Relaxed structures from a DFT study of Ga on Mo's site at the 1/2⟨111⟩ screw dislocation in Mo (Im-3m)

They can include metastable forms and reference structures, such as a clean host or a free molecule. Learned potentials proposed many of the starting structures, and made any amorphous part.

The defect in the dipole's cell (GaMo692), relaxed in PBEsol with the first 510 atoms held:
693
Lattice="26.8772 -24.396 1.3538 26.8772 24.396 -1.3538 0 0 8.1315" pbc="T T T"
Mo 27.551 21.079 -1.038
Mo 37.763 12.198 -0.619
Mo 14.741 12.197 -0.55
Mo 18.612 9.994 -0.378
Mo 18.611 14.401 -0.379
Mo 33.944 14.419 -0.445
Mo 18.619 5.584 -0.28
Mo 22.465 7.778 -0.258
Mo 30.125 7.75 -0.296
Mo 26.304 9.98 -0.275
Mo 22.466 12.197 -0.3
Mo 30.128 12.197 -0.337
Mo 26.304 14.414 -0.275
Mo 22.464 16.616 -0.258
Mo 30.125 16.645 -0.294
Mo 26.291 5.543 -0.197
Mo 26.291 18.851 -0.195
Mo 30.104 21.093 -0.162
Mo 18.591 1.157 -0.052
Mo 9.552 3.385 -0.087
Mo 22.445 3.35 -0.132
Mo 26.25 1.105 -0.048
Mo 26.25 23.29 -0.046
Mo 9.573 7.785 0.066
Mo 18.54 -3.298 0.217
Mo 14.756 -1.093 0.219
Mo 13.46 5.582 0.335
Mo 13.452 9.99 0.295
Mo 36.489 14.414 0.348
Mo 4.481 -1.073 0.375
Mo 50.574 -1.123 0.409
Mo 14.707 -5.544 0.492
Mo 8.275 1.167 0.533
Mo 17.328 7.789 0.514
Mo 17.321 12.197 0.467
Mo 32.672 12.197 0.495
Mo 32.671 16.646 0.538
Mo 37.745 -9.991 0.606
Mo 4.43 3.369 0.609
Mo 21.183 9.991 0.593
Mo 28.854 9.975 0.601
Mo 25.027 12.197 0.622
Mo 21.183 14.403 0.593
Mo 28.854 14.42 0.602
Mo 10.887 -7.77 0.749
Mo 13.476 1.164 0.683
Mo 17.332 3.379 0.684
Mo 28.844 5.531 0.683
Mo 21.181 5.573 0.682
Mo 25.023 7.767 0.661
Mo 25.022 16.627 0.661
Mo 21.18 18.821 0.681
Mo 28.843 18.864 0.685
Mo 10.882 -3.336 0.824
Mo 24.998 3.333 0.777
Mo 8.274 5.585 0.841
Mo 24.997 21.062 0.779
Mo 24.946 -1.106 0.948
Mo 21.143 1.14 0.86
Mo 7.066 -5.528 0.996
Mo 28.752 -3.35 1.032
Mo 17.288 -1.068 1.019
Mo 24.905 -18.852 1.096
Mo 24.905 -5.544 1.097
Mo 21.092 -3.304 1.065
Mo 12.16 3.405 1.129
Mo 12.16 7.783 1.13
Mo 32.578 -18.811 1.182
Mo 21.071 -16.646 1.194
Mo 28.732 -16.617 1.158
Mo 24.893 -14.415 1.175
Mo 21.069 -12.198 1.237
Mo 28.731 -12.198 1.2
Mo 24.893 -9.98 1.175
Mo 21.071 -7.75 1.196
Mo 28.732 -7.779 1.159
Mo 49.321 -3.351 1.222
Mo 7.031 -1.067 1.238
Mo 32.585 -14.402 1.279
Mo 17.252 -9.977 1.346
Mo 32.585 -9.994 1.279
Mo 17.254 -5.528 1.26
Mo 16.033 9.992 1.327
Mo 35.216 12.198 1.302
Mo 16.033 14.403 1.326
Mo 35.217 16.638 1.335
Mo 36.455 -12.198 1.45
Mo 13.438 -3.337 1.432
Mo 3.176 1.141 1.397
Mo 16.046 5.584 1.418
Mo 31.4 9.973 1.448
Mo 31.4 14.422 1.449
Mo 13.434 -12.198 1.52
Mo 13.433 -7.771 1.506
Mo 19.9 7.787 1.502
Mo 23.747 9.985 1.53
Mo 19.897 12.197 1.456
Mo 27.58 12.197 1.513
Mo 23.747 14.409 1.53
Mo 19.899 16.607 1.502
Mo 31.394 18.871 1.538
Mo 40.328 -9.991 1.648
Mo 10.846 1.166 1.581
Mo 6.988 3.379 1.576
Mo 19.891 3.368 1.649
Mo 23.737 5.558 1.61
Mo 27.576 7.757 1.552
Mo 27.576 16.637 1.553
Mo 23.736 18.836 1.611
Mo 16.045 1.166 1.726
Mo 27.551 3.316 1.671
Mo 27.551 21.079 1.672
Mo 27.5 -23.273 1.845
Mo 9.613 -5.544 1.763
Mo 27.5 -1.123 1.845
Mo 23.697 1.122 1.766
Mo 23.645 -21.079 1.938
Mo 23.645 -3.317 1.94
Mo 19.838 -1.074 1.882
Mo 10.861 5.582 1.923
Mo 27.46 -18.837 2
Mo 27.46 -5.559 2.001
Mo 5.78 -3.297 2.04
Mo 9.564 -1.092 2.039
Mo 23.621 -16.638 2.058
Mo 31.297 -16.608 2.109
Mo 27.449 -14.409 2.081
Mo 23.616 -12.198 2.098
Mo 27.449 -9.986 2.081
Mo 23.62 -7.758 2.059
Mo 31.297 -7.788 2.109
Mo 19.802 -5.525 2.075
Mo 15.989 -3.308 2.129
Mo 37.763 12.198 2.091
Mo 19.796 -14.423 2.162
Mo 31.3 -12.198 2.155
Mo 19.796 -9.974 2.163
Mo 1.927 -1.089 2.201
Mo 14.747 7.785 2.193
Mo 14.741 12.197 2.161
Mo 35.164 -14.403 2.285
Mo 15.981 -12.198 2.309
Mo 35.163 -9.993 2.284
Mo 15.98 -7.759 2.277
Mo 51.823 1.105 2.303
Mo 5.729 1.157 2.31
Mo 14.768 3.384 2.347
Mo 18.612 9.994 2.332
Mo 18.611 14.401 2.332
Mo 33.944 14.419 2.266
Mo 18.619 5.584 2.431
Mo 30.125 7.75 2.415
Mo 26.304 9.98 2.436
Mo 22.466 12.197 2.411
Mo 30.128 12.197 2.373
Mo 26.304 14.414 2.436
Mo 30.125 16.645 2.417
Mo 39.037 -12.198 2.483
Mo 12.16 -9.986 2.483
Mo 12.16 -5.555 2.483
Mo 12.159 -1.109 2.486
Mo 26.291 5.543 2.514
Mo 22.465 7.778 2.452
Mo 22.464 16.616 2.452
Mo 26.291 18.851 2.515
Mo 30.104 21.093 2.549
Mo 9.552 3.385 2.624
Mo 22.445 3.35 2.579
Mo 26.25 1.105 2.663
Mo 18.591 1.157 2.659
Mo 26.25 23.29 2.665
Mo 26.199 -21.062 2.832
Mo 8.331 -3.307 2.838
Mo 26.198 -3.333 2.834
Mo 22.392 -1.089 2.766
Mo 9.573 7.785 2.777
Mo 22.353 -18.865 2.926
Mo 30.016 -18.822 2.929
Mo 26.174 -16.628 2.949
Mo 26.174 -7.768 2.95
Mo 30.016 -5.574 2.929
Mo 22.352 -5.531 2.928
Mo 18.54 -3.298 2.928
Mo 14.756 -1.093 2.93
Mo 22.342 -14.42 3.009
Mo 30.013 -14.404 3.018
Mo 26.17 -12.198 2.989
Mo 22.342 -9.975 3.01
Mo 30.013 -9.992 3.018
Mo 13.46 5.582 3.046
Mo 13.452 9.99 3.005
Mo 33.869 -16.606 3.099
Mo 18.525 -12.198 3.116
Mo 33.875 -12.198 3.144
Mo 18.525 -7.75 3.074
Mo 4.481 -1.073 3.086
Mo 50.574 -1.123 3.12
Mo 36.489 14.414 3.059
Mo 14.707 -5.544 3.203
Mo 8.275 1.167 3.243
Mo 17.328 7.789 3.224
Mo 17.321 12.197 3.178
Mo 32.672 12.197 3.205
Mo 32.671 16.646 3.249
Mo 37.745 -14.406 3.317
Mo 14.708 -9.982 3.263
Mo 37.745 -9.991 3.316
Mo 4.43 3.369 3.32
Mo 21.183 9.991 3.303
Mo 28.854 9.975 3.312
Mo 25.027 12.197 3.332
Mo 21.183 14.403 3.303
Mo 28.854 14.42 3.313
Mo 13.476 1.164 3.394
Mo 17.332 3.379 3.394
Mo 28.844 5.531 3.393
Mo 21.181 5.573 3.393
Mo 25.023 7.767 3.371
Mo 25.022 16.627 3.372
Mo 21.18 18.821 3.392
Mo 28.844 18.864 3.396
Mo 10.887 -7.77 3.459
Mo 10.882 -3.336 3.535
Mo 24.998 3.333 3.488
Mo 24.997 21.062 3.489
Mo 21.143 1.14 3.571
Mo 8.274 5.585 3.552
Mo 28.753 -21.045 3.743
Mo 7.066 -5.528 3.707
Mo 28.752 -3.35 3.743
Mo 17.288 -1.068 3.73
Mo 24.946 -1.106 3.658
Mo 24.905 -18.852 3.806
Mo 24.905 -5.544 3.808
Mo 21.092 -3.304 3.775
Mo 12.16 3.405 3.839
Mo 12.16 7.783 3.84
Mo 32.578 -18.811 3.893
Mo 21.071 -16.646 3.905
Mo 28.732 -16.617 3.869
Mo 24.893 -14.415 3.885
Mo 21.069 -12.198 3.948
Mo 28.731 -12.198 3.911
Mo 24.893 -9.98 3.886
Mo 21.071 -7.75 3.906
Mo 28.732 -7.779 3.869
Mo 49.321 -3.351 3.932
Mo 7.031 -1.067 3.949
Mo 32.585 -14.402 3.989
Mo 32.585 -9.994 3.989
Mo 17.254 -5.528 3.97
Mo 16.033 9.992 4.037
Mo 35.216 12.198 4.013
Mo 16.033 14.403 4.036
Mo 35.217 16.638 4.045
Mo 17.253 -9.977 4.056
Mo 13.438 -3.337 4.143
Mo 3.176 1.141 4.108
Mo 16.046 5.584 4.129
Mo 13.434 -12.198 4.23
Mo 36.455 -12.198 4.161
Mo 13.433 -7.771 4.217
Mo 19.9 7.787 4.213
Mo 23.747 9.985 4.24
Mo 31.4 9.973 4.158
Mo 19.897 12.197 4.166
Mo 27.58 12.197 4.223
Mo 23.747 14.409 4.24
Mo 31.4 14.422 4.159
Mo 19.899 16.607 4.212
Mo 31.394 18.871 4.248
Mo 10.846 1.166 4.292
Mo 6.988 3.379 4.286
Mo 23.737 5.558 4.321
Mo 27.576 7.757 4.262
Mo 27.576 16.637 4.264
Mo 23.736 18.836 4.321
Mo 40.328 -9.991 4.359
Mo 16.045 1.166 4.437
Mo 27.551 3.316 4.381
Mo 19.891 3.368 4.359
Mo 27.551 21.079 4.383
Mo 9.613 -5.544 4.473
Mo 23.697 1.122 4.476
Mo 27.5 -23.273 4.556
Mo 23.645 -21.079 4.649
Mo 19.838 -1.074 4.593
Mo 27.5 -1.123 4.556
Mo 10.861 5.582 4.634
Mo 27.46 -18.837 4.71
Mo 27.46 -5.559 4.711
Mo 23.645 -3.317 4.651
Mo 9.564 -1.092 4.749
Mo 23.621 -16.638 4.768
Mo 31.297 -16.608 4.82
Mo 27.449 -14.409 4.792
Mo 23.616 -12.198 4.809
Mo 27.449 -9.986 4.792
Mo 23.62 -7.758 4.77
Mo 31.297 -7.788 4.819
Mo 19.802 -5.525 4.785
Mo 5.78 -3.298 4.751
Mo 15.989 -3.308 4.839
Mo 37.763 12.198 4.802
Mo 19.796 -14.423 4.873
Mo 31.3 -12.198 4.865
Mo 19.796 -9.974 4.874
Mo 1.927 -1.089 4.911
Mo 14.747 7.785 4.903
Mo 14.741 12.197 4.871
Mo 35.164 -14.403 4.996
Mo 15.981 -12.198 5.019
Mo 35.163 -9.993 4.995
Mo 15.98 -7.759 4.987
Mo 51.823 1.105 5.013
Mo 5.729 1.157 5.021
Mo 18.612 9.994 5.043
Mo 18.611 14.401 5.042
Mo 33.944 14.419 4.976
Mo 14.768 3.384 5.058
Mo 18.619 5.584 5.141
Mo 30.125 7.75 5.125
Mo 26.304 9.98 5.146
Mo 22.466 12.197 5.121
Mo 30.128 12.197 5.084
Mo 26.304 14.414 5.146
Mo 30.125 16.645 5.127
Mo 39.037 -12.198 5.193
Mo 12.16 -9.986 5.193
Mo 12.16 -5.555 5.193
Mo 12.159 -1.109 5.196
Mo 26.291 5.543 5.224
Mo 22.465 7.778 5.163
Mo 22.464 16.616 5.163
Mo 26.291 18.851 5.226
Mo 9.552 3.385 5.334
Mo 22.445 3.35 5.289
Mo 30.104 21.093 5.259
Mo 26.25 1.105 5.373
Mo 18.591 1.157 5.369
Mo 26.25 23.29 5.375
Mo 26.199 -21.062 5.543
Mo 8.331 -3.307 5.549
Mo 26.198 -3.333 5.544
Mo 22.392 -1.089 5.476
Mo 9.573 7.785 5.487
Mo 22.353 -18.865 5.636
Mo 30.016 -18.822 5.64
Mo 30.016 -5.574 5.639
Mo 22.352 -5.531 5.639
Mo 18.54 -3.298 5.638
Mo 14.756 -1.093 5.64
Mo 26.174 -16.628 5.66
Mo 22.342 -14.42 5.719
Mo 30.013 -14.404 5.729
Mo 26.17 -12.198 5.7
Mo 22.342 -9.975 5.72
Mo 30.013 -9.992 5.729
Mo 26.174 -7.768 5.661
Mo 13.452 9.99 5.716
Mo 33.869 -16.606 5.809
Mo 18.525 -12.198 5.827
Mo 18.525 -7.75 5.785
Mo 4.481 -1.073 5.796
Mo 50.574 -1.123 5.83
Mo 13.46 5.582 5.756
Mo 36.489 14.414 5.769
Mo 33.875 -12.198 5.854
Mo 14.707 -5.544 5.913
Mo 17.328 7.789 5.935
Mo 17.321 12.197 5.888
Mo 32.672 12.197 5.916
Mo 37.745 -14.406 6.027
Mo 14.708 -9.982 5.973
Mo 37.745 -9.991 6.027
Mo 8.275 1.167 5.954
Mo 4.43 3.369 6.03
Mo 21.183 9.991 6.014
Mo 28.854 9.975 6.022
Mo 25.027 12.197 6.043
Mo 21.183 14.403 6.014
Mo 28.854 14.42 6.024
Mo 32.671 16.646 5.96
Mo 13.476 1.164 6.105
Mo 17.332 3.379 6.105
Mo 28.844 5.531 6.104
Mo 21.181 5.573 6.103
Mo 25.023 7.767 6.082
Mo 25.022 16.627 6.083
Mo 21.18 18.821 6.103
Mo 28.844 18.864 6.107
Mo 10.887 -7.77 6.17
Mo 10.882 -3.336 6.245
Mo 24.998 3.333 6.198
Mo 24.997 21.062 6.2
Mo 21.143 1.14 6.281
Mo 8.274 5.585 6.262
Mo 7.066 -5.528 6.417
Mo 17.288 -1.068 6.44
Mo 24.946 -1.106 6.369
Mo 28.753 -21.045 6.454
Mo 24.905 -18.852 6.517
Mo 24.905 -5.544 6.518
Mo 28.752 -3.35 6.453
Mo 21.092 -3.304 6.486
Mo 32.578 -18.811 6.603
Mo 21.071 -16.646 6.615
Mo 28.732 -16.617 6.579
Mo 24.893 -14.415 6.596
Mo 28.731 -12.198 6.621
Mo 24.893 -9.98 6.596
Mo 21.071 -7.75 6.617
Mo 28.732 -7.779 6.58
Mo 49.321 -3.351 6.643
Mo 12.16 3.405 6.55
Mo 12.16 7.783 6.551
Mo 32.585 -14.402 6.7
Mo 21.069 -12.198 6.658
Mo 32.585 -9.994 6.7
Mo 17.254 -5.528 6.681
Mo 7.031 -1.067 6.659
Mo 16.033 9.992 6.748
Mo 35.216 12.198 6.724
Mo 16.033 14.403 6.747
Mo 17.253 -9.977 6.767
Mo 3.176 1.141 6.819
Mo 16.046 5.584 6.839
Mo 35.217 16.638 6.756
Mo 13.434 -12.198 6.941
Mo 36.455 -12.198 6.871
Mo 13.433 -7.771 6.927
Mo 13.438 -3.337 6.854
Mo 19.9 7.787 6.924
Mo 31.4 9.973 6.869
Mo 19.897 12.197 6.877
Mo 27.58 12.197 6.934
Mo 31.4 14.422 6.87
Mo 19.899 16.607 6.923
Mo 10.846 1.166 7.003
Mo 6.988 3.379 6.997
Mo 23.737 5.558 7.032
Mo 27.576 7.757 6.973
Mo 23.747 9.985 6.951
Mo 23.747 14.409 6.951
Mo 27.576 16.637 6.974
Mo 23.736 18.836 7.032
Mo 31.394 18.871 6.959
Mo 40.328 -9.991 7.069
Mo 16.045 1.166 7.148
Mo 27.551 3.316 7.092
Mo 19.891 3.368 7.07
Mo 9.613 -5.544 7.184
Mo 23.697 1.122 7.187
Mo 27.5 -23.273 7.266
Mo 19.838 -1.074 7.304
Mo 27.5 -1.123 7.266
Mo 10.861 5.582 7.345
Mo 23.645 -21.079 7.359
Mo 27.46 -18.837 7.421
Mo 27.46 -5.559 7.421
Mo 23.645 -3.317 7.361
Mo 23.621 -16.638 7.479
Mo 31.297 -16.608 7.53
Mo 27.449 -14.409 7.502
Mo 23.616 -12.198 7.519
Mo 27.449 -9.986 7.502
Mo 23.62 -7.758 7.48
Mo 31.297 -7.788 7.529
Mo 19.802 -5.525 7.496
Mo 5.78 -3.297 7.462
Mo 15.989 -3.308 7.55
Mo 9.564 -1.092 7.46
Mo 19.796 -14.423 7.583
Mo 31.3 -12.198 7.575
Mo 19.796 -9.974 7.584
Mo 1.927 -1.089 7.622
Mo 14.747 7.785 7.614
Mo 35.164 -14.403 7.705
Mo 15.981 -12.198 7.729
Mo 35.163 -9.993 7.705
Mo 15.98 -7.759 7.698
Mo 51.823 1.105 7.724
Mo 5.729 1.157 7.732
Mo 14.768 3.384 7.769
Mo 39.037 -12.198 7.903
Mo 12.16 -9.986 7.904
Mo 12.16 -5.555 7.904
Mo 12.159 -1.109 7.907
Mo 22.392 -1.089 8.187
Mo 26.199 -21.062 8.253
Mo 22.353 -18.865 8.346
Mo 30.016 -5.574 8.349
Mo 22.352 -5.531 8.349
Mo 8.33 -3.307 8.26
Mo 26.198 -3.333 8.254
Mo 30.016 -18.822 8.35
Mo 26.174 -16.628 8.37
Mo 22.342 -14.42 8.429
Mo 30.013 -14.404 8.439
Mo 26.17 -12.198 8.41
Mo 22.342 -9.975 8.43
Mo 30.013 -9.992 8.439
Mo 26.174 -7.768 8.371
Mo 33.869 -16.606 8.519
Mo 18.525 -12.198 8.537
Mo 18.525 -7.75 8.495
Mo 33.875 -12.198 8.564
Mo 37.745 -14.406 8.737
Mo 14.708 -9.982 8.684
Mo 28.753 -21.045 9.164
Mo 33.945 9.974 -0.442
Mo 30.103 3.304 -0.16
Mo 44.131 5.525 -0.106
Mo 40.346 3.323 0.043
Mo 40.309 7.763 0.15
Mo 33.865 -3.377 0.224
Mo 37.737 -1.11 0.217
Mo 46.767 -3.37 0.287
Mo 42.927 -1.166 0.351
Mo 36.494 5.534 0.416
Mo 36.491 9.979 0.351
Mo 46.718 1.072 0.519
Mo 32.673 7.748 0.541
Mo 37.738 -5.575 0.568
Mo 36.432 1.095 0.727
Mo 32.652 3.295 0.694
Mo 42.887 3.307 0.746
Mo 46.68 5.524 0.714
Mo 41.621 -7.783 0.832
Mo 28.802 1.088 0.849
Mo 42.853 7.752 0.915
Mo 41.64 -3.369 0.988
Mo 32.604 -1.158 0.962
Mo 45.494 -5.585 1.07
Ga 39.036 1.143 1.129
Mo 39.036 5.55 1.128
Mo 39.037 9.982 1.129
Mo 32.58 -5.584 1.182
Mo 17.252 -14.42 1.343
Mo 36.433 -3.368 1.263
Mo 45.469 -1.159 1.291
Mo 35.22 7.753 1.341
Mo 36.452 -7.782 1.42
Mo 49.272 1.088 1.406
Mo 41.64 1.094 1.524
Mo 35.187 3.308 1.508
Mo 31.394 5.524 1.541
Mo 45.422 3.294 1.56
Mo 40.335 -5.576 1.685
Mo 31.356 1.073 1.735
Mo 41.579 5.533 1.84
Mo 44.202 -7.789 1.864
Mo 35.146 -1.165 1.902
Mo 41.584 9.979 1.907
Mo 31.306 -3.369 1.966
Mo 44.208 -3.378 2.029
Mo 40.335 -1.111 2.033
Mo 37.764 7.763 2.107
Mo 35.154 -5.58 2.197
Mo 48.023 -1.143 2.21
Mo 37.728 3.323 2.213
Mo 33.944 9.976 2.268
Mo 44.167 1.065 2.354
Mo 47.971 3.303 2.414
Mo 33.943 5.525 2.361
Mo 39.037 -7.779 2.482
Mo 39.042 -3.393 2.487
Mo 33.893 1.064 2.611
Mo 30.102 3.303 2.551
Mo 44.129 5.525 2.604
Mo 40.292 3.294 2.747
Mo 42.92 -5.582 2.765
Mo 30.053 -1.142 2.754
Mo 33.866 -3.379 2.93
Mo 37.714 -1.148 2.928
Mo 40.309 7.763 2.859
Mo 46.766 -3.37 2.998
Mo 18.523 -16.648 3.069
Mo 33.871 -7.789 3.099
Mo 42.915 -1.165 3.057
Mo 36.487 5.541 3.131
Mo 36.49 9.98 3.061
Mo 46.722 1.071 3.229
Mo 37.739 -5.573 3.274
Mo 32.673 7.749 3.251
Mo 36.407 1.082 3.447
Mo 32.65 3.296 3.407
Mo 46.679 5.523 3.424
Mo 41.622 -7.784 3.543
Mo 42.866 3.303 3.46
Mo 28.803 1.088 3.558
Mo 42.854 7.753 3.627
Mo 41.641 -3.375 3.685
Mo 32.602 -1.158 3.674
Mo 45.493 -5.585 3.78
Mo 39.033 5.545 3.839
Mo 39.037 9.982 3.84
Mo 32.58 -5.585 3.893
Mo 38.992 1.111 3.883
Mo 36.433 -3.375 3.976
Mo 45.469 -1.158 3.997
Mo 17.252 -14.422 4.052
Mo 36.451 -7.783 4.131
Mo 49.27 1.088 4.116
Mo 35.218 7.757 4.053
Mo 41.627 1.081 4.245
Mo 35.199 3.303 4.218
Mo 45.416 3.293 4.267
Mo 31.394 5.524 4.253
Mo 40.336 -5.579 4.397
Mo 31.354 1.072 4.449
Mo 41.576 5.526 4.539
Mo 44.203 -7.79 4.575
Mo 35.143 -1.176 4.618
Mo 41.583 9.98 4.615
Mo 31.309 -3.368 4.677
Mo 44.205 -3.38 4.739
Mo 40.355 -1.168 4.734
Mo 37.764 7.762 4.816
Mo 35.154 -5.582 4.907
Mo 48.024 -1.144 4.921
Mo 37.748 3.332 4.914
Mo 33.946 9.975 4.978
Mo 44.168 1.062 5.06
Mo 47.972 3.304 5.125
Mo 33.945 5.525 5.073
Mo 39.037 -7.781 5.192
Mo 39.037 -3.405 5.192
Mo 33.906 1.063 5.324
Mo 30.102 3.305 5.261
Mo 44.128 5.525 5.314
Mo 42.919 -5.583 5.476
Mo 30.051 -1.143 5.464
Mo 40.326 3.332 5.472
Mo 33.868 -3.38 5.645
Mo 37.718 -1.167 5.647
Mo 40.31 7.762 5.572
Mo 46.765 -3.368 5.708
Mo 18.525 -16.647 5.778
Mo 33.87 -7.789 5.809
Mo 42.931 -1.177 5.765
Mo 36.498 5.526 5.849
Mo 36.491 9.981 5.773
Mo 46.72 1.071 5.937
Mo 37.737 -5.579 5.987
Mo 32.672 7.749 5.963
Mo 36.447 1.082 6.139
Mo 32.658 3.293 6.118
Mo 46.68 5.524 6.134
Mo 42.875 3.303 6.168
Mo 41.623 -7.784 6.253
Mo 28.804 1.087 6.27
Mo 42.855 7.756 6.335
Mo 41.64 -3.376 6.406
Mo 32.605 -1.157 6.387
Mo 45.493 -5.585 6.491
Mo 39.082 1.111 6.504
Mo 39.04 5.546 6.549
Mo 39.038 9.982 6.549
Mo 32.58 -5.584 6.603
Mo 36.433 -3.374 6.697
Mo 45.472 -1.158 6.711
Mo 17.251 -14.422 6.764
Mo 36.451 -7.783 6.841
Mo 49.271 1.088 6.828
Mo 35.22 7.754 6.76
Mo 41.667 1.081 6.936
Mo 35.208 3.304 6.925
Mo 45.423 3.296 6.978
Mo 31.395 5.524 6.962
Mo 40.335 -5.573 7.11
Mo 31.352 1.072 7.156
Mo 44.203 -7.789 7.285
Mo 35.158 -1.164 7.326
Mo 41.586 5.541 7.257
Mo 41.584 9.98 7.328
Mo 31.307 -3.369 7.386
Mo 44.208 -3.379 7.454
Mo 40.359 -1.15 7.453
Mo 37.765 7.763 7.529
Mo 35.154 -5.581 7.618
Mo 48.022 -1.143 7.631
Mo 37.782 3.294 7.64
Mo 44.18 1.063 7.774
Mo 47.971 3.303 7.835
Mo 33.945 5.525 7.783
Mo 39.037 -7.779 7.902
Mo 39.032 -3.394 7.898
Mo 33.906 1.066 8.031
Mo 42.919 -5.581 8.186
Mo 30.052 -1.142 8.176
Mo 18.523 -16.647 8.489
Mo 33.871 -7.788 8.52
